Relaxed surfaces of LuCuO2 (P63/mmc)

Miller indices refer to the conventional cell with roughly a = 3.4 Å, c = 11.4 Å. A slab's termination, or an adsorbate's site, needn't be the most stable one. Unless it was free, the lattice is the bulk crystal's, which may come from another functional.

A (10-10) slab (8 Cu, 8 Lu and 16 O atoms), relaxed in r2SCAN:
32
Lattice="3.4271 0 0 0 11.3788 0 0 0 26.1225" pbc="T T F"
O 0 6.728 7.725
O 0 10.34 7.725
Cu 0 8.534 7.757
Lu 1.714 5.915 8.659
Lu 1.714 11.153 8.659
O 0 1.035 9.563
Cu 0 2.845 9.646
O 0 4.654 9.563
O 1.714 6.711 10.645
Cu 1.714 8.534 10.643
O 1.714 10.357 10.645
Lu 0 0.103 11.576
Lu 0 5.586 11.576
O 1.714 1.037 12.614
Cu 1.714 2.845 12.626
O 1.714 4.653 12.614
O 0 6.726 13.509
Cu 0 8.534 13.497
O 0 10.342 13.509
Lu 1.714 5.793 14.547
Lu 1.714 11.275 14.547
O 0 1.021 15.477
Cu 0 2.845 15.479
O 0 4.668 15.477
Cu 1.714 8.534 16.477
O 1.714 6.725 16.56
O 1.714 10.344 16.56
Lu 0 0.226 17.464
Lu 0 5.464 17.464
O 1.714 1.039 18.397
Cu 1.714 2.845 18.366
O 1.714 4.651 18.397

A (21-30) slab (20 Cu, 20 Lu and 40 O atoms), relaxed in r2SCAN:
80
Lattice="9.0672 0 0 0 11.3788 0 0 0 26.0839" pbc="T T F"
O 0.719 6.726 7.67
Cu 0.716 8.534 7.706
O 0.719 10.342 7.67
Lu 2.522 5.729 8.202
Lu 2.522 11.34 8.202
O 4.298 1.056 8.402
O 4.298 4.633 8.402
Cu 4.254 2.845 8.453
O 6.5 6.751 8.879
Cu 6.532 8.534 8.938
O 6.5 10.317 8.879
Lu 8.429 6.018 9.188
Lu 8.429 11.051 9.188
O 1.239 1.025 9.487
Cu 1.307 2.845 9.549
O 1.239 4.664 9.487
O 3.209 6.716 9.909
O 3.209 10.353 9.909
Cu 3.176 8.534 9.951
Lu 5.23 0.105 10.111
Lu 5.23 5.585 10.111
O 7.22 1.037 10.543
O 7.22 4.652 10.543
Cu 7.245 2.845 10.595
O 0.05 6.724 11.073
Cu 0.06 8.534 11.095
O 0.05 10.344 11.073
Lu 1.965 0.106 11.414
Lu 1.965 5.584 11.414
O 3.915 1.036 11.76
Cu 3.896 2.845 11.757
O 3.915 4.654 11.76
Cu 5.855 8.534 12.025
O 5.847 6.705 12.061
O 5.847 10.363 12.061
Lu 7.731 0.066 12.501
Lu 7.731 5.624 12.501
O 0.646 1.038 12.896
Cu 0.654 2.845 12.912
O 0.646 4.651 12.896
O 2.593 6.728 13.188
Cu 2.584 8.534 13.172
O 2.593 10.341 13.188
Lu 4.574 5.755 13.583
Lu 4.574 11.313 13.583
O 6.458 1.016 14.022
O 6.458 4.674 14.022
Cu 6.451 2.845 14.059
O 8.39 6.725 14.324
Cu 8.409 8.534 14.327
O 8.39 10.343 14.324
Lu 1.273 5.795 14.67
Lu 1.273 11.273 14.67
O 3.188 1.035 15.011
Cu 3.178 2.845 14.989
O 3.188 4.655 15.011
O 5.086 6.726 15.541
Cu 5.06 8.534 15.489
O 5.086 10.342 15.541
Lu 7.075 5.794 15.973
Lu 7.075 11.274 15.973
Cu 0.062 2.845 16.133
O 0.029 1.026 16.175
O 0.029 4.663 16.175
Cu 1.931 8.534 16.534
O 2 6.714 16.597
O 2 10.354 16.597
Lu 3.877 0.328 16.896
Lu 3.877 5.361 16.896
Cu 5.774 2.845 17.145
O 5.805 1.062 17.205
O 5.805 4.628 17.205
Cu 8.051 8.534 17.631
O 8.007 6.746 17.682
O 8.007 10.322 17.682
Lu 0.717 0.039 17.882
Lu 0.717 5.65 17.882
O 2.52 1.037 18.414
Cu 2.522 2.845 18.378
O 2.52 4.652 18.414

A (11-20) slab (12 Cu, 12 Lu and 24 O atoms), relaxed in r2SCAN:
48
Lattice="5.9359 0 0 0 11.3788 0 0 0 23.8077" pbc="T T F"
O 1.826 1.05 7.698
O 1.826 4.639 7.698
O 4.11 6.74 7.698
O 4.11 10.329 7.698
Lu 0 0 7.827
Cu 1.789 2.845 7.767
Lu 0 5.689 7.827
Cu 4.147 8.534 7.767
Lu 2.968 0 9.199
Lu 2.968 5.689 9.199
O 4.96 1.038 9.359
Cu 5.034 2.845 9.383
O 4.96 4.652 9.359
O 0.975 6.727 9.359
Cu 0.902 8.534 9.383
O 0.975 10.341 9.359
O 1.974 1.026 11.017
Cu 1.958 2.845 10.992
O 1.974 4.664 11.017
O 3.962 6.715 11.017
Cu 3.978 8.534 10.992
O 3.962 10.353 11.017
Lu 0 0 11.135
Lu 0 5.689 11.135
Lu 2.968 0 12.673
Lu 2.968 5.689 12.673
O 4.942 1.026 12.791
Cu 4.926 2.845 12.816
O 4.942 4.664 12.791
O 0.994 6.715 12.791
Cu 1.01 8.534 12.816
O 0.994 10.353 12.791
O 1.992 1.038 14.448
Cu 2.066 2.845 14.425
O 1.992 4.652 14.448
O 3.943 6.727 14.448
Cu 3.87 8.534 14.425
O 3.943 10.341 14.448
Lu 0 0 14.608
Lu 0 5.689 14.608
Lu 2.968 0 15.98
Cu 4.757 2.845 16.041
Lu 2.968 5.689 15.98
Cu 1.179 8.534 16.041
O 4.794 1.05 16.109
O 4.794 4.639 16.109
O 1.142 6.74 16.109
O 1.142 10.329 16.109
